Relaxed crystal structures

Cr2AsP (Pmma), relaxed in r2SCAN:
{"group": "Pmma", "cell": {"a": 5.768, "b": 3.5, "c": 6.179}, "sites": [["Cr", "2a", 0, 0, 0], ["Cr", "2d", 0, 0.5, 0.5], ["As", "2e", 0.25, 0, 0.329], ["P", "2f", 0.25, 0.5, 0.8297]]}
